Relaxed surfaces of CrNi6Sn (P-6m2)

Miller indices refer to the conventional cell with roughly a = 5.1 Å, c = 4.1 Å. A slab's termination, or an adsorbate's site, needn't be the most stable one. Unless it was free, the lattice is the bulk crystal's, which may come from another functional.

A (10-10) slab (6 Cr, 36 Ni and 6 Sn atoms, net moment 7.8 μB), relaxed in r2SCAN with the first 16 atoms held:
48
Lattice="5.1189 0 0 0 8.354 0 0 0 26.1015" pbc="T T F"
Ni 0 0 11.645
Cr 2.559 0 11.573
Cr 2.559 4.177 11.573
Ni 0 4.177 11.651
Ni 1.273 2.08 12.316
Ni 3.845 2.08 12.316
Ni 1.273 6.274 12.316
Ni 3.845 6.274 12.316
Ni 1.218 0 13.754
Ni 3.901 0 13.754
Ni 1.212 4.177 13.75
Ni 3.907 4.177 13.75
Ni 0 2.08 14.521
Sn 2.559 2.095 14.528
Ni 0 6.274 14.521
Sn 2.559 6.259 14.528
Cr 0 0 7.219
Cr 0 4.177 7.198
Ni 2.559 4.177 7.346
Ni 2.559 0 7.362
Ni 1.346 2.085 7.847
Ni 3.773 2.085 7.847
Ni 1.346 6.269 7.847
Ni 3.773 6.269 7.847
Ni 1.331 0 9.381
Ni 3.788 0 9.381
Ni 1.334 4.177 9.369
Ni 3.784 4.177 9.369
Sn 0 2.097 10.055
Ni 2.559 2.084 10.104
Sn 0 6.257 10.055
Ni 2.559 6.269 10.104
Cr 0 0 15.993
Cr 0 4.177 15.997
Ni 2.559 0 16.097
Ni 2.559 4.177 16.117
Ni 1.247 2.083 16.742
Ni 3.872 2.083 16.742
Ni 1.247 6.271 16.742
Ni 3.872 6.271 16.742
Ni 1.315 0 18.18
Ni 3.804 0 18.18
Ni 1.314 4.177 18.195
Ni 3.805 4.177 18.195
Ni 2.559 2.092 18.723
Ni 2.559 6.262 18.723
Sn 0 2.088 19.121
Sn 0 6.266 19.121

A (20-21) slab (6 Cr, 36 Ni and 6 Sn atoms, net moment 12.7 μB), relaxed in r2SCAN with the first 16 atoms held:
48
Lattice="5.1189 0 0 2.5594 9.4573 0 0 0 24.4625" pbc="T T F"
Ni 2.559 2.775 11.057
Sn 5.119 2.758 11.056
Ni 3.833 7.483 11.058
Ni 6.405 7.483 11.058
Cr 2.559 0.226 11.385
Ni 3.777 4.972 11.354
Ni 6.461 4.972 11.354
Ni 5.119 0.19 11.455
Ni 1.273 1.731 13.024
Ni 3.845 1.731 13.024
Ni 2.559 6.449 13.007
Sn 5.119 6.46 13.02
Cr 2.559 3.916 13.343
Ni 3.771 8.663 13.309
Ni 6.466 8.663 13.309
Ni 5.119 3.882 13.407
Sn 2.559 4.816 6.905
Ni 1.337 0.169 7.219
Ni 3.782 0.169 7.219
Ni 5.119 4.921 7.309
Cr 5.119 2.343 7.375
Ni 2.559 2.26 7.53
Ni 3.895 7.018 7.551
Ni 6.343 7.018 7.551
Ni 1.318 3.804 9.077
Ni 3.801 3.804 9.077
Sn 2.559 8.546 9.116
Ni 5.119 8.543 9.092
Ni 1.346 1.303 9.377
Ni 3.773 1.303 9.377
Ni 2.559 5.917 9.477
Cr 5.119 6.006 9.472
Sn 2.559 0.659 14.938
Ni 5.119 0.724 15
Ni 3.799 5.403 14.999
Ni 6.439 5.403 14.999
Cr 2.559 7.631 15.25
Ni 1.24 2.942 15.299
Ni 3.879 2.942 15.299
Ni 5.119 7.556 15.388
Ni 5.119 4.502 16.793
Ni 3.803 9.054 16.904
Ni 6.435 9.054 16.904
Ni 3.82 6.565 17.131
Ni 6.418 6.565 17.131
Ni 2.559 1.689 17.193
Cr 5.119 1.885 17.29
Sn 2.559 4.241 17.296

A (10-11) slab (8 Cr, 48 Ni and 8 Sn atoms, net moment 13.1 μB), relaxed in r2SCAN with the first 24 atoms held:
64
Lattice="5.1189 0 0 0 12.1818 0 0 0 26.4276" pbc="T T F"
Cr 0 0.714 11.185
Ni 2.559 0.656 11.238
Ni 0 6.752 11.234
Cr 2.559 6.804 11.185
Ni 0 3.233 11.693
Sn 2.559 3.216 11.686
Sn 0 9.317 11.696
Ni 2.559 9.312 11.68
Ni 1.218 5.217 12.68
Ni 3.901 5.217 12.68
Ni 1.348 11.311 12.678
Ni 3.771 11.311 12.678
Ni 1.286 1.611 13.22
Ni 3.833 1.611 13.22
Ni 1.273 7.69 13.207
Ni 3.845 7.69 13.207
Cr 0 3.578 14.225
Cr 2.559 9.669 14.225
Ni 2.559 3.526 14.274
Ni 0 9.612 14.278
Ni 2.559 0.006 14.733
Ni 0 6.085 14.72
Sn 2.559 6.09 14.736
Sn 0 12.172 14.726
Ni 1.324 8.158 7.34
Ni 3.794 8.158 7.34
Cr 2.559 3.903 8.199
Sn 0 6.174 8.215
Cr 0 10.076 8.182
Ni 2.559 9.962 8.313
Sn 2.559 0.375 8.404
Ni 0 3.693 8.386
Ni 2.559 6.471 8.749
Ni 0 0.354 8.777
Ni 1.266 2.245 9.675
Ni 3.853 2.245 9.675
Ni 1.31 8.385 9.677
Ni 3.809 8.385 9.677
Ni 1.252 4.884 10.171
Ni 3.866 4.884 10.171
Ni 1.314 10.957 10.187
Ni 3.805 10.957 10.187
Ni 1.323 2.005 15.749
Ni 3.796 2.005 15.749
Ni 1.244 8.093 15.75
Ni 3.875 8.093 15.75
Ni 1.317 10.533 16.24
Ni 3.802 10.533 16.24
Ni 1.258 4.43 16.26
Ni 3.861 4.43 16.26
Cr 2.559 0.376 17.202
Ni 0 0.264 17.27
Ni 2.559 6.396 17.257
Cr 0 6.532 17.319
Ni 0 9.103 17.633
Ni 2.559 2.864 17.786
Sn 0 2.808 17.992
Sn 2.559 8.714 18.073
Ni 1.315 4.894 18.598
Ni 3.804 4.894 18.598
Ni 1.291 10.903 18.611
Ni 3.827 10.903 18.611
Ni 1.385 1.023 19.14
Ni 3.734 1.023 19.14

A (0001) slab (4 Cr, 24 Ni and 4 Sn atoms, net moment 1.2 μB), relaxed in r2SCAN with the first 16 atoms held:
32
Lattice="5.1189 0 0 -2.5594 4.4331 0 0 0 28.9064" pbc="T T F"
Ni 1.273 0.735 11.315
Ni 3.845 0.735 11.315
Sn 0 2.955 11.331
Ni 2.559 2.963 11.315
Ni 0 1.399 13.412
Cr 2.559 1.478 13.412
Ni -1.348 3.733 13.412
Ni 1.348 3.733 13.412
Ni 1.273 0.735 15.51
Ni 3.845 0.735 15.51
Sn 0 2.955 15.494
Ni 2.559 2.963 15.51
Ni 0 1.406 17.589
Cr 2.559 1.478 17.589
Ni -1.342 3.73 17.589
Ni 1.342 3.73 17.589
Sn 0 2.955 6.871
Ni 1.297 0.749 7.268
Ni 3.822 0.749 7.268
Ni 2.559 2.935 7.268
Ni 0 1.425 9.22
Ni -1.325 3.72 9.22
Ni 1.325 3.72 9.22
Cr 2.559 1.478 9.257
Sn 0 2.955 19.632
Ni 1.271 0.734 19.704
Ni 3.848 0.734 19.704
Ni 2.559 2.965 19.704
Ni 0 1.444 21.743
Ni -1.309 3.711 21.743
Ni 1.309 3.711 21.743
Cr 2.559 1.478 21.827

A (10-11) slab (8 Cr, 48 Ni and 8 Sn atoms, net moment 16.7 μB), relaxed in r2SCAN with the first 24 atoms held:
64
Lattice="5.1189 0 0 0 12.1818 0 0 0 25.9129" pbc="T T F"
Ni 2.559 3.526 11.246
Cr 0 3.578 11.197
Cr 2.559 9.669 11.197
Ni 0 9.612 11.251
Ni 2.559 0.006 11.705
Ni 0 6.085 11.693
Sn 2.559 6.09 11.709
Sn 0 12.172 11.699
Ni 1.342 1.991 12.693
Ni 3.777 1.991 12.693
Ni 1.212 8.084 12.69
Ni 3.907 8.084 12.69
Ni 1.286 4.464 13.22
Ni 3.833 4.464 13.22
Ni 1.273 10.567 13.233
Ni 3.845 10.567 13.233
Cr 2.559 0.352 14.237
Cr 0 6.442 14.237
Ni 0 0.299 14.286
Ni 2.559 6.385 14.291
Sn 0 2.864 14.749
Ni 2.559 2.859 14.733
Sn 2.559 8.945 14.739
Ni 0 8.961 14.745
Ni 1.25 4.902 7.34
Ni 3.869 4.902 7.34
Ni 1.297 10.996 7.321
Ni 3.822 10.996 7.321
Cr 0 0.799 8.14
Sn 2.559 2.945 8.224
Cr 2.559 6.854 8.182
Ni 2.559 0.492 8.339
Ni 0 6.616 8.345
Sn 0 9.102 8.346
Ni 2.559 9.342 8.736
Ni 0 3.253 8.768
Ni 1.267 5.135 9.7
Ni 3.851 5.135 9.7
Ni 1.283 11.228 9.698
Ni 3.836 11.228 9.698
Ni 1.314 1.647 10.179
Ni 3.804 1.647 10.179
Ni 1.254 7.73 10.189
Ni 3.865 7.73 10.189
Ni 1.311 4.869 15.757
Ni 3.808 4.869 15.757
Ni 1.249 10.963 15.76
Ni 3.87 10.963 15.76
Ni 1.34 1.22 16.244
Ni 3.779 1.22 16.244
Ni 1.231 7.319 16.263
Ni 3.888 7.319 16.263
Ni 0 3.087 17.305
Cr 2.559 3.309 17.334
Ni 2.559 9.184 17.296
Cr 0 9.406 17.339
Ni 2.559 5.853 17.627
Ni 0 11.947 17.622
Sn 0 5.417 18.096
Sn 2.559 11.519 18.093
Ni 1.284 1.535 18.591
Ni 3.835 1.535 18.591
Ni 1.264 7.624 18.581
Ni 3.855 7.624 18.581

A (11-21) slab (10 Cr, 60 Ni and 10 Sn atoms, net moment 10.9 μB), relaxed in r2SCAN with the first 32 atoms held:
80
Lattice="8.8661 0 0 0 9.7975 0 0 0 24.1683" pbc="T T F"
Ni 8.166 0.254 10.366
Sn 2.955 2.662 10.42
Ni 7.396 2.675 10.428
Ni 3.73 5.15 10.371
Ni 2.963 7.559 10.419
Sn 7.388 7.573 10.427
Ni 3.733 0.183 10.481
Ni 8.163 5.085 10.476
Ni 0.735 2.01 11.514
Ni 5.168 2.003 11.525
Ni 1.406 4.449 11.515
Cr 5.911 4.449 11.515
Ni 0.735 6.887 11.515
Ni 5.168 6.894 11.505
Cr 1.478 9.347 11.515
Ni 5.832 9.347 11.515
Ni 3.733 8.714 12.548
Ni 2.963 1.338 12.61
Sn 7.388 1.325 12.602
Ni 8.163 3.813 12.553
Sn 2.955 6.235 12.609
Ni 7.396 6.222 12.601
Ni 3.73 3.748 12.659
Ni 8.166 8.643 12.664
Ni 0.735 0.666 13.707
Ni 5.168 0.673 13.696
Cr 1.478 3.111 13.697
Ni 5.839 3.111 13.697
Ni 0.735 5.557 13.687
Ni 5.168 5.55 13.698
Ni 1.399 8.01 13.697
Cr 5.911 8.01 13.697
Cr 1.512 2.203 7.191
Cr 5.942 7.083 7.219
Ni 0.995 4.851 7.33
Ni 5.425 9.747 7.327
Ni 5.91 2.261 7.353
Ni 5.029 4.589 7.38
Ni 1.501 7.156 7.358
Ni 0.581 9.478 7.382
Sn 7.512 4.138 7.903
Sn 3.088 9.02 7.943
Ni 3.777 1.65 8.207
Ni 8.233 6.563 8.217
Ni 8.085 1.528 8.283
Ni 2.969 4.026 8.266
Ni 3.67 6.4 8.29
Ni 7.402 8.937 8.267
Ni 1.42 0.86 9.329
Ni 5.87 5.756 9.348
Ni 5.112 8.208 9.349
Cr 5.91 0.877 9.424
Ni 0.664 3.307 9.351
Ni 5.244 3.341 9.39
Cr 1.502 5.769 9.402
Ni 0.795 8.253 9.386
Sn 2.95 9.78 14.744
Ni 8.183 2.405 14.827
Ni 3.74 2.496 14.754
Ni 2.936 4.857 14.807
Sn 7.376 4.885 14.751
Ni 3.755 7.303 14.83
Ni 8.175 7.391 14.75
Ni 7.374 9.759 14.81
Ni 1.444 1.809 15.893
Cr 5.886 1.777 15.946
Ni 0.789 4.189 15.892
Ni 5.165 4.248 15.864
Ni 5.875 6.704 15.898
Ni 5.228 9.087 15.89
Ni 0.731 9.152 15.859
Cr 1.457 6.674 15.953
Ni 3.698 1.047 16.85
Ni 8.19 1.137 16.792
Ni 3.757 6.037 16.795
Ni 7.501 3.475 16.857
Ni 8.131 5.946 16.853
Ni 3.074 8.375 16.859
Sn 3.002 3.549 17.11
Sn 7.434 8.443 17.11

A (11-20) slab (10 Cr, 60 Ni and 10 Sn atoms, net moment 20.3 μB), relaxed in r2SCAN:
80
Lattice="8.354 0 0 0 8.8661 0 0 0 27.0645" pbc="T T F"
Ni 0 0.6 7.412
Ni 4.177 0.607 7.375
Ni 2.098 8.232 7.41
Ni 6.256 8.232 7.41
Sn 2.094 5.761 8.185
Sn 6.26 5.761 8.185
Ni 2.094 1.497 8.393
Ni 6.26 1.497 8.393
Cr 0 2.95 8.413
Cr 4.177 3 8.368
Ni 0 7.337 8.51
Ni 4.177 7.363 8.477
Ni 0 0.689 9.693
Ni 4.177 0.689 9.662
Ni 2.083 3.75 9.696
Ni 6.271 3.75 9.696
Ni 0 5.163 9.747
Ni 4.177 5.18 9.74
Ni 2.09 8.077 9.714
Ni 6.264 8.077 9.714
Ni 2.084 5.909 10.914
Ni 6.27 5.909 10.914
Sn 2.097 1.504 10.968
Sn 6.257 1.504 10.968
Ni 0 3.056 11
Ni 4.177 3.056 10.962
Cr 0 7.392 11.026
Cr 4.177 7.39 11.017
Ni 2.085 3.728 12.239
Ni 6.269 3.728 12.239
Ni 4.177 5.142 12.177
Ni 0 5.157 12.195
Ni 0 0.722 12.313
Ni 4.177 0.717 12.318
Ni 2.087 8.154 12.265
Ni 6.267 8.154 12.265
Ni 2.086 1.494 13.532
Ni 6.268 1.494 13.532
Cr 0 2.969 13.532
Cr 4.177 2.974 13.532
Sn 2.102 5.935 13.532
Sn 6.252 5.935 13.532
Ni 0 7.48 13.532
Ni 4.177 7.483 13.532
Ni 4.177 0.717 14.746
Ni 0 0.722 14.752
Ni 2.085 3.728 14.825
Ni 6.269 3.728 14.825
Ni 2.087 8.154 14.799
Ni 6.267 8.154 14.799
Ni 4.177 5.142 14.887
Ni 0 5.157 14.87
Cr 0 7.392 16.038
Cr 4.177 7.39 16.048
Sn 2.097 1.504 16.097
Sn 6.257 1.504 16.097
Ni 0 3.056 16.064
Ni 4.177 3.056 16.103
Ni 2.084 5.909 16.151
Ni 6.27 5.909 16.151
Ni 0 5.163 17.318
Ni 4.177 5.18 17.324
Ni 0 0.689 17.372
Ni 4.177 0.689 17.403
Ni 2.083 3.75 17.368
Ni 6.271 3.75 17.368
Ni 2.09 8.077 17.35
Ni 6.264 8.077 17.35
Ni 0 7.337 18.555
Ni 4.177 7.363 18.587
Ni 2.094 1.497 18.672
Ni 6.26 1.497 18.672
Cr 0 2.95 18.651
Cr 4.177 3 18.696
Sn 2.094 5.761 18.88
Sn 6.26 5.761 18.88
Ni 0 0.6 19.652
Ni 4.177 0.607 19.69
Ni 2.098 8.232 19.655
Ni 6.256 8.232 19.655

A (0001) slab (4 Cr, 24 Ni and 4 Sn atoms, net moment 0.5 μB), relaxed in r2SCAN with the first 16 atoms held:
32
Lattice="5.1189 0 0 -2.5594 4.4331 0 0 0 28.9082" pbc="T T F"
Ni 0 1.399 11.317
Cr 2.559 1.478 11.317
Ni -1.348 3.733 11.317
Ni 1.348 3.733 11.317
Ni 1.273 0.735 13.414
Ni 3.845 0.735 13.414
Sn 0 2.955 13.399
Ni 2.559 2.963 13.414
Ni 0 1.406 15.494
Cr 2.559 1.478 15.494
Ni -1.342 3.73 15.494
Ni 1.342 3.73 15.494
Ni 1.273 0.735 17.574
Ni 3.845 0.735 17.574
Sn 0 2.955 17.589
Ni 2.559 2.963 17.574
Cr 2.559 1.478 7.077
Ni 0 1.445 7.164
Ni -1.308 3.711 7.164
Ni 1.308 3.711 7.164
Ni 1.271 0.734 9.2
Ni 3.848 0.734 9.2
Ni 2.559 2.966 9.2
Sn 0 2.955 9.279
Cr 2.559 1.478 19.64
Ni 0 1.423 19.682
Ni -1.327 3.722 19.682
Ni 1.327 3.722 19.682
Ni 1.298 0.749 21.632
Ni 3.821 0.749 21.632
Ni 2.559 2.934 21.632
Sn 0 2.955 22.029

A (11-21) slab (10 Cr, 60 Ni and 10 Sn atoms, net moment 12.2 μB), relaxed in r2SCAN:
80
Lattice="8.8661 0 0 0 9.7975 0 0 0 25.1844" pbc="T T F"
Sn 3.013 1.844 7.086
Ni 2.97 6.894 7.294
Ni 8.237 4.287 7.42
Ni 3.705 9.136 7.387
Cr 5.929 3.527 8.234
Cr 1.362 8.485 8.242
Ni 1.451 3.534 8.277
Ni 0.706 6.057 8.331
Ni 5.279 6.132 8.347
Ni 5.068 1.033 8.39
Ni 0.896 1.214 8.377
Ni 5.818 8.442 8.368
Sn 7.46 0.461 8.998
Sn 3.013 5.268 9.191
Ni 8.172 2.901 9.284
Ni 7.381 5.397 9.28
Ni 3.697 7.798 9.338
Ni 2.942 0.436 9.382
Ni 3.736 2.819 9.41
Ni 8.086 7.728 9.361
Ni 5.889 2.168 10.416
Ni 0.751 4.704 10.416
Ni 5.164 4.654 10.418
Ni 1.394 7.12 10.421
Ni 0.676 9.56 10.42
Ni 5.186 9.557 10.439
Cr 1.477 2.248 10.483
Cr 5.915 7.106 10.451
Ni 8.143 6.482 11.448
Ni 7.375 8.917 11.443
Ni 8.13 1.502 11.52
Ni 3.758 1.57 11.457
Ni 2.964 4.03 11.478
Sn 7.385 4 11.491
Ni 3.707 6.409 11.531
Sn 2.924 8.904 11.552
Ni 1.363 0.887 12.592
Cr 5.934 0.887 12.592
Ni 0.697 3.34 12.609
Ni 5.163 3.348 12.577
Cr 1.457 5.786 12.592
Ni 5.813 5.786 12.592
Ni 0.697 8.232 12.575
Ni 5.163 8.224 12.607
Sn 2.924 2.668 13.632
Ni 3.758 0.205 13.727
Ni 8.13 0.272 13.665
Ni 7.375 2.655 13.741
Ni 8.143 5.09 13.737
Ni 3.707 5.163 13.653
Ni 2.964 7.542 13.706
Sn 7.385 7.571 13.693
Ni 5.186 2.014 14.746
Cr 5.915 4.466 14.734
Cr 1.477 9.324 14.701
Ni 0.676 2.012 14.764
Ni 1.394 4.452 14.763
Ni 0.751 6.867 14.769
Ni 5.164 6.918 14.767
Ni 5.889 9.404 14.768
Ni 2.942 1.339 15.803
Ni 3.697 3.774 15.847
Ni 8.086 3.844 15.823
Ni 3.736 8.753 15.774
Ni 7.381 6.175 15.904
Ni 8.172 8.671 15.901
Sn 3.013 6.304 15.993
Sn 7.46 1.314 16.186
Ni 0.896 0.561 16.807
Ni 5.068 0.741 16.794
Ni 5.818 3.13 16.816
Ni 5.279 5.44 16.838
Cr 1.362 3.087 16.942
Ni 0.706 5.515 16.853
Ni 1.451 8.038 16.908
Cr 5.929 8.045 16.951
Ni 3.705 2.436 17.797
Ni 8.237 7.285 17.764
Ni 2.97 4.677 17.891
Sn 3.013 9.728 18.098

A (22-41) slab (10 Cr, 60 Ni and 10 Sn atoms, net moment 16.9 μB), relaxed in r2SCAN with the first 28 atoms held:
80
Lattice="8.8661 0 0 4.4331 8.7373 0 0 0 26.4509" pbc="T T F"
Ni 0.735 0.862 11.426
Ni 5.168 0.866 11.414
Ni 2.963 5.249 11.425
Sn 7.388 5.234 11.421
Ni 3.733 2.889 11.969
Ni 5.839 7.238 12.034
Cr 10.344 7.238 12.034
Ni 8.166 2.849 12.099
Sn 2.955 0.504 12.648
Ni 7.396 0.489 12.644
Ni 5.168 4.876 12.643
Ni 9.601 4.872 12.655
Ni 3.73 6.881 13.199
Ni 1.399 2.494 13.258
Cr 5.911 2.494 13.258
Ni 8.163 6.845 13.317
Ni 0.735 0.116 13.861
Ni 5.168 0.112 13.873
Sn 2.955 4.485 13.868
Ni 7.396 4.499 13.872
Ni 8.166 2.139 14.417
Ni 3.733 2.1 14.546
Cr 5.911 6.488 14.481
Ni 10.272 6.488 14.481
Ni 5.168 4.123 15.102
Ni 9.601 4.126 15.09
Ni 7.396 8.477 15.091
Sn 11.822 8.492 15.095
Cr 10.446 8.669 7.292
Ni 1.581 0.025 7.418
Ni 8.165 4.346 7.419
Sn 3.061 2.102 7.619
Ni 7.482 2.029 7.819
Ni 9.474 6.332 7.942
Ni 5.398 6.547 7.875
Cr 5.9 3.956 8.354
Ni 10.328 3.988 8.44
Ni 12.713 8.424 8.371
Ni 8.186 8.325 8.455
Sn 3.041 5.983 8.636
Ni 5.131 1.606 8.993
Ni 9.657 1.688 8.951
Ni 7.392 6.027 8.97
Ni 8.183 3.638 9.592
Ni 10.342 7.95 9.641
Ni 3.691 3.613 9.656
Cr 5.962 7.972 9.662
Ni 2.965 1.249 10.169
Sn 7.39 1.257 10.209
Ni 5.117 5.603 10.209
Ni 9.677 5.62 10.228
Ni 5.816 3.24 10.821
Cr 10.356 3.233 10.845
Ni 8.199 7.622 10.773
Ni 12.587 7.552 10.863
Ni 5.809 1.737 15.72
Cr 1.479 1.751 15.667
Ni 8.153 6.178 15.66
Ni 3.771 6.113 15.761
Ni 2.972 3.742 16.332
Sn 7.374 3.73 16.277
Ni 5.243 8.107 16.312
Ni 9.554 8.105 16.315
Ni 3.683 1.391 16.863
Cr 10.392 5.692 16.885
Ni 5.918 5.768 16.943
Ni 8.173 1.354 16.95
Ni 9.638 3.338 17.521
Ni 5.139 3.398 17.52
Ni 11.815 7.726 17.557
Sn 7.468 7.78 17.881
Ni 3.759 5.425 18.018
Ni 1.435 1.038 18.092
Ni 8.264 5.31 18.071
Cr 5.8 0.983 18.201
Ni 7.428 2.895 18.642
Ni 9.816 7.154 18.607
Ni 5.028 7.419 18.553
Sn 2.978 3.018 18.843
Ni 8.143 0.598 19.116

A (22-41) slab (10 Cr, 60 Ni and 10 Sn atoms, net moment 14.2 μB), relaxed in r2SCAN with the first 28 atoms held:
80
Lattice="8.8661 0 0 4.4331 8.7373 0 0 0 26.5279" pbc="T T F"
Ni 3.733 2.889 11.361
Ni 5.839 7.238 11.426
Cr 10.344 7.238 11.426
Ni 8.166 2.849 11.491
Sn 2.955 0.504 12.04
Ni 7.396 0.489 12.035
Ni 5.168 4.876 12.034
Ni 9.601 4.872 12.046
Ni 1.399 2.494 12.65
Cr 5.911 2.494 12.65
Ni 3.73 6.881 12.59
Ni 8.163 6.845 12.709
Ni 0.735 0.116 13.253
Ni 5.168 0.112 13.265
Sn 2.955 4.485 13.259
Ni 7.396 4.499 13.264
Ni 8.166 2.139 13.808
Ni 3.733 2.1 13.938
Cr 5.911 6.488 13.873
Ni 10.272 6.488 13.873
Ni 5.168 4.123 14.494
Ni 9.601 4.126 14.481
Ni 7.396 8.477 14.482
Sn 11.822 8.492 14.487
Ni 8.163 6.131 15.037
Cr 1.478 1.745 15.097
Ni 5.832 1.745 15.097
Ni 3.73 6.095 15.156
Sn 2.949 1.906 7.074
Ni 5.347 6.426 7.382
Cr 5.999 3.925 7.797
Ni 10.373 3.866 7.922
Ni 8.191 8.304 7.944
Ni 12.769 8.292 7.944
Sn 11.758 5.965 8.051
Ni 7.464 6.021 8.386
Ni 5.019 1.561 8.52
Ni 9.666 1.604 8.463
Ni 3.729 3.6 9.029
Ni 8.246 3.691 8.957
Cr 6.013 7.964 9.037
Ni 10.356 7.985 9.023
Sn 7.359 1.358 9.425
Ni 9.664 5.664 9.52
Ni 2.924 1.253 9.626
Ni 5.118 5.598 9.592
Ni 5.834 3.251 10.225
Ni 8.228 7.629 10.181
Cr 10.352 3.254 10.255
Ni 12.588 7.577 10.258
Ni 2.969 5.27 10.747
Ni 0.689 0.846 10.826
Ni 5.203 0.873 10.843
Sn 7.402 5.248 10.808
Sn 7.397 3.741 15.723
Ni 5.146 8.102 15.716
Ni 9.592 8.12 15.668
Ni 2.957 3.729 15.776
Ni 3.727 1.417 16.286
Ni 8.211 1.37 16.342
Ni 5.823 5.721 16.303
Cr 10.358 5.751 16.288
Ni 5.105 3.375 16.926
Sn 7.363 7.726 16.873
Ni 9.638 3.379 17.011
Ni 11.812 7.655 17.01
Cr 6.004 0.949 17.479
Ni 1.482 1.028 17.523
Ni 3.72 5.388 17.495
Ni 8.193 5.328 17.667
Ni 7.409 2.962 18.14
Ni 5.113 7.349 18.106
Ni 9.634 7.38 18.085
Ni 8.19 0.635 18.531
Sn 2.885 3.02 18.471
Ni 10.373 5.167 18.557
Ni 3.842 0.6 18.679
Cr 5.922 4.987 18.757
Ni 5.284 2.493 19.122
Ni 7.424 7.02 19.202
